Relaxed structures: In0.25Ga0.75N/In0.125Al0.875N on GaN(10−10)

Each layer is strained to the substrate's lattice, and an alloy is one quasirandom cell.

A superlattice of the two layers (Al28Ga24In12N64), relaxed in r2SCAN:
128
Lattice="10.362 0 0 0 6.364 0 0 0 22.4037" pbc="T T T"
N 5.83 1.494 0.818
N 5.822 4.865 0.783
Ga 3.879 1.568 0.948
N 0.626 1.68 0.902
N 0.626 4.68 0.899
Ga 3.877 4.793 0.941
Ga 9.066 1.598 0.964
Ga 9.067 4.759 0.96
Ga 6.503 6.343 1.837
Ga 1.286 3.181 1.917
N 3.269 3.181 1.939
In 6.436 3.195 1.9
N 3.343 6.361 1.863
N 8.476 6.359 1.945
N 8.552 3.179 1.979
In 1.249 6.361 1.96
N 6.006 6.259 3.708
N 0.712 3.185 3.821
Ga 9.137 3.187 3.844
Ga 3.785 3.196 3.871
N 5.703 3.29 3.858
In 3.905 6.343 3.862
Ga 9.051 6.344 3.858
N 0.626 6.353 3.959
Ga 1.251 1.59 4.841
In 6.497 1.612 4.818
N 8.601 1.601 4.838
N 8.45 4.745 4.832
Ga 1.25 4.768 4.849
Ga 6.504 4.751 4.797
N 3.193 1.666 4.901
N 3.167 4.692 4.917
N 5.837 4.696 6.631
N 0.649 1.487 6.67
Ga 3.845 1.598 6.733
Ga 9.1 1.568 6.732
Ga 3.891 4.765 6.706
Ga 9.052 4.786 6.713
N 0.602 4.88 6.657
N 5.763 1.671 6.768
N 3.323 3.198 7.613
In 1.237 3.196 7.705
Ga 6.51 3.18 7.669
N 8.481 3.176 7.702
Ga 1.294 6.356 7.694
N 3.264 6.351 7.736
N 8.557 6.362 7.748
In 6.441 6.356 7.788
N 6.003 3.104 9.536
N 0.718 0.003 9.596
Ga 9.137 0.007 9.622
In 3.892 3.168 9.61
Ga 9.049 3.17 9.625
Ga 3.776 0.015 9.675
N 5.701 0.106 9.744
N 0.63 3.178 9.706
Ga 1.25 1.6 10.612
Ga 6.504 1.599 10.628
N 8.455 1.571 10.609
Ga 1.255 4.764 10.611
N 8.605 4.786 10.618
N 3.182 1.529 10.711
N 3.215 4.839 10.708
In 6.497 4.786 10.685
Al 3.914 1.613 12.44
Al 9.011 1.62 12.438
N 0.528 1.739 12.403
N 0.575 4.636 12.422
N 5.85 1.618 12.509
Al 9.063 4.746 12.455
Al 3.886 4.758 12.477
N 5.785 4.766 12.679
N 3.379 0.017 13.212
In 1.27 0.018 13.343
N 8.45 6.363 13.33
Al 6.513 0.015 13.394
Al 1.269 3.177 13.36
N 3.227 3.173 13.37
Al 6.455 3.178 13.444
N 8.378 3.188 13.362
In 3.943 0.004 15.221
N 6.08 0.014 15.227
Al 9.008 0.002 15.195
N 0.623 3.181 15.176
Al 3.834 3.178 15.21
N 5.805 3.171 15.238
Al 9.054 3.182 15.169
N 0.566 0.001 15.324
Al 1.218 1.594 16.106
Al 6.524 1.618 16.11
N 8.432 1.616 16.075
Al 1.22 4.77 16.101
Al 6.52 4.751 16.095
N 8.429 4.751 16.072
N 3.139 1.709 16.162
N 3.143 4.656 16.155
N 0.552 1.461 17.85
N 0.552 4.903 17.846
Al 3.91 1.586 17.883
N 5.856 1.586 17.891
Al 9.024 1.57 17.89
Al 3.911 4.779 17.88
N 5.857 4.779 17.884
Al 9.023 4.794 17.888
N 3.402 3.183 18.666
Al 1.257 0 18.789
N 3.236 0 18.78
Al 6.459 0.001 18.778
N 8.382 0 18.797
In 1.279 3.183 18.801
Al 6.513 3.182 18.766
N 8.453 3.182 18.778
N 5.804 0.001 20.565
Al 9.058 -0.001 20.596
N 6.085 3.178 20.607
Al 9.009 3.18 20.633
N 0.616 6.363 20.61
Al 3.844 6.363 20.611
In 3.955 3.181 20.677
N 0.562 3.18 20.784
Al 6.519 1.544 21.472
Al 1.223 1.577 21.543
N 8.422 1.563 21.496
Al 1.221 4.784 21.54
Al 6.521 4.817 21.457
N 8.423 4.798 21.492
N 3.124 1.46 21.559
N 3.12 4.902 21.555
